Relaxed structures: HfZrZn2Ga4

Biaxial strain was applied to HfZrZn2Ga4 in the (110) plane. Positive strain is tensile. Indices refer to the conventional cell of the ordered crystal (I4/mmm). On the tetragonal axes of the simpler crystal in which Hf and Zr aren't told apart, (110) is of the type {100}. The atoms and the rest of the lattice relaxed, so that the only stress is the imposed one.

HfZrZn2Ga4 (I4/mmm), relaxed in r2SCAN (VASP):
{"group": "I4/mmm", "cell": {"a": 5.73, "c": 7.953}, "sites": [["Ga", "8f", 0.25, 0.25, 0.25], ["Hf", "2a", 0, 0, 0], ["Zn", "4c", 0, 0.5, 0], ["Zr", "2b", 0, 0, 0.5]]}

HfZrZn2Ga4 (I4/mmm), -0.5% biaxial strain in the (110) plane, relaxed in r2SCAN (VASP):
{"group": "Fmmm", "cell": {"a": 7.913, "b": 8.063, "c": 8.128}, "sites": [["Ga", "8d", 0.25, 0, 0.25], ["Ga", "8e", 0.25, 0.25, 0], ["Hf", "4a", 0, 0, 0], ["Zn", "8c", 0, 0.25, 0.25], ["Zr", "4b", 0, 0, 0.5]]}

HfZrZn2Ga4 (I4/mmm), -0.5% biaxial strain in the (110) plane, relaxed in PBEsol (GPAW):
{"group": "Fmmm", "cell": {"a": 7.881, "b": 8.032, "c": 8.098}, "sites": [["Ga", "8d", 0.25, 0, 0.25], ["Ga", "8e", 0.25, 0.25, 0], ["Hf", "4a", 0, 0, 0], ["Zn", "8c", 0, 0.25, 0.25], ["Zr", "4b", 0, 0, 0.5]]}

HfZrZn2Ga4 (I4/mmm), +0.5% biaxial strain in the (110) plane, relaxed in r2SCAN (VASP):
{"group": "Fmmm", "cell": {"a": 7.992, "b": 8.08, "c": 8.144}, "sites": [["Ga", "8d", 0.25, 0, 0.25], ["Ga", "8e", 0.25, 0.25, 0], ["Hf", "4a", 0, 0, 0], ["Zn", "8c", 0, 0.25, 0.25], ["Zr", "4b", 0, 0, 0.5]]}

HfZrZn2Ga4 (I4/mmm), +0.5% biaxial strain in the (110) plane, relaxed in PBEsol (GPAW):
{"group": "Fmmm", "cell": {"a": 7.96, "b": 8.047, "c": 8.112}, "sites": [["Ga", "8d", 0.25, 0, 0.25], ["Ga", "8e", 0.25, 0.25, 0], ["Hf", "4a", 0, 0, 0], ["Zn", "8c", 0, 0.25, 0.25], ["Zr", "4b", 0, 0, 0.5]]}

HfZrZn2Ga4 (I4/mmm), +1% biaxial strain in the (110) plane, relaxed in r2SCAN (VASP):
{"group": "Fmmm", "cell": {"a": 8.032, "b": 8.056, "c": 8.185}, "sites": [["Ga", "8d", 0.25, 0, 0.25], ["Ga", "8e", 0.25, 0.25, 0], ["Hf", "4a", 0, 0, 0], ["Zn", "8c", 0, 0.25, 0.25], ["Zr", "4b", 0, 0, 0.5]]}

HfZrZn2Ga4 (I4/mmm), +1% biaxial strain in the (110) plane, relaxed in PBEsol (GPAW):
{"group": "Fmmm", "cell": {"a": 7.999, "b": 8.022, "c": 8.153}, "sites": [["Ga", "8d", 0.25, 0, 0.25], ["Ga", "8e", 0.25, 0.25, 0], ["Hf", "4a", 0, 0, 0], ["Zn", "8c", 0, 0.25, 0.25], ["Zr", "4b", 0, 0, 0.5]]}

HfZrZn2Ga4 (I4/mmm), +1% biaxial strain in the (110) plane, other dimensions held, relaxed in r2SCAN (VASP):
{"group": "Fmmm", "cell": {"a": 8.032, "b": 8.104, "c": 8.185}, "sites": [["Ga", "8d", 0.25, 0, 0.25], ["Ga", "8e", 0.25, 0.25, 0], ["Hf", "4a", 0, 0, 0], ["Zn", "8c", 0, 0.25, 0.25], ["Zr", "4b", 0, 0, 0.5]]}

HfZrZn2Ga4 (I4/mmm), +1% biaxial strain in the (110) plane, other dimensions held, relaxed in PBEsol (GPAW):
{"group": "Fmmm", "cell": {"a": 7.999, "b": 8.072, "c": 8.153}, "sites": [["Ga", "8d", 0.25, 0, 0.25], ["Ga", "8e", 0.25, 0.25, 0], ["Hf", "4a", 0, 0, 0], ["Zn", "8c", 0, 0.25, 0.25], ["Zr", "4b", 0, 0, 0.5]]}
